Relaxed crystal structures

KCoO2 (P4/nmm), relaxed in PBE:
{"group": "P4/nmm", "origin": 2, "cell": {"a": 3.813, "c": 8.065}, "sites": [["K", "2c", 0.25, 0.25, 0.3417], ["Co", "2c", 0.25, 0.25, 0.9097], ["O", "2a", 0.75, 0.25, 0], ["O", "2c", 0.25, 0.25, 0.6925]]}

K3MnO4 (Pmn21), relaxed in PBE:
{"group": "Pmn2_1", "cell": {"a": 7.838, "b": 6.837, "c": 6.163}, "sites": [["K", "4b", 0.2407, 0.3228, 0.98], ["K", "2a", 0, 0.1326, 0.4766], ["Mn", "2a", 0, 0.8154, -0.0077], ["O", "4b", 0.1804, 0.7004, 0.9005], ["O", "2a", 0, 0.0557, 0.9138], ["O", "2a", 0, 0.8035, 0.269]]}

KCrO2 (R3m), relaxed in PBE:
{"group": "R3m", "cell": {"a": 3.06, "c": 18.187}, "sites": [["K", "3a", 0, 0, 0.1683], ["Cr", "3a", 0, 0, -0.0013], ["O", "3a", 0, 0, 0.3889], ["O", "3a", 0, 0, 0.6086]]}

K3FeO3 (C2/m), relaxed in PBE:
{"group": "C2/m", "cell": {"a": 7.158, "b": 11.251, "c": 6.564, "beta": 103.08}, "sites": [["K", "4g", 0, 0.2622, 0], ["K", "4h", 0, 0.1889, 0.5], ["K", "4i", 0.6233, 0, 0.3524], ["Fe", "4i", 0.1641, 0, 0.1413], ["O", "4i", 0.1021, 0, 0.8357], ["O", "8j", 0.2895, 0.1363, 0.2642]]}

KCrO2 (P63mc), relaxed in PBE:
{"group": "P6_3mc", "cell": {"a": 3.062, "c": 12.129}, "sites": [["K", "2b", "2/3", "1/3", 0.2455], ["Cr", "2b", "1/3", "2/3", 0], ["O", "2a", 0, 0, 0.085], ["O", "2b", "1/3", "2/3", 0.4147]]}

BiCoO3 (P4mm), relaxed in PBE:
{"group": "P4mm", "cell": {"a": 3.736, "c": 4.843}, "sites": [["Bi", "1a", 0, 0, 0], ["Co", "1b", 0.5, 0.5, 0.5751], ["O", "1b", 0.5, 0.5, 0.2106], ["O", "2c", 0.5, 0, 0.7248]]}

KCrO2 (P63/mmc), relaxed in PBE:
{"group": "P6_3/mmc", "cell": {"a": 3.072, "c": 11.962}, "sites": [["K", "2d", "1/3", "2/3", 0.75], ["Cr", "2a", 0, 0, 0], ["O", "4f", "1/3", "2/3", 0.0854]]}

KCrO2 (R3m), relaxed in PBE:
{"group": "R3m", "cell": {"a": 3.054, "c": 36.62}, "sites": [["K", "3a", 0, 0, 0.084], ["K", "3a", 0, 0, 0.9164], ["Cr", "3a", 0, 0, 0.0004], ["Cr", "3a", 0, 0, 0.168], ["O", "3a", 0, 0, 0.6957], ["O", "3a", 0, 0, 0.8063], ["O", "3a", 0, 0, 0.5295], ["O", "3a", 0, 0, 0.3054]]}
